Relaxed surfaces of CoPAs (Pbca)

Miller indices refer to the conventional cell with roughly a = 5.6 Å, b = 5.7 Å, c = 10.6 Å. A slab's termination, or an adsorbate's site, needn't be the most stable one. Unless it was free, the lattice is the bulk crystal's, which may come from another functional.

A (001) slab (8 As, 8 Co and 8 P atoms), relaxed in r2SCAN:
24
Lattice="5.6804 0 0 0 5.6982 0 0 0 22.8695" pbc="T T F"
As 2.12 0.069 7.141
As 0.72 2.918 7.141
Co 2.842 2.123 7.763
Co 5.679 4.972 7.763
P 4.901 1.322 7.948
P 3.62 4.171 7.948
P 2.035 1.482 9.619
P 0.805 4.331 9.619
Co 0.023 0.68 9.952
Co 2.817 3.529 9.952
As 3.522 0.023 10.67
As 4.999 2.872 10.67
As 0.682 0.023 12.199
As 2.158 2.872 12.199
Co 2.863 0.68 12.917
Co 5.658 3.529 12.917
P 4.875 1.482 13.251
P 3.645 4.331 13.251
P 2.061 1.322 14.922
P 0.779 4.171 14.922
Co 0.002 2.123 15.107
Co 2.839 4.972 15.107
As 4.96 0.069 15.728
As 3.56 2.918 15.728
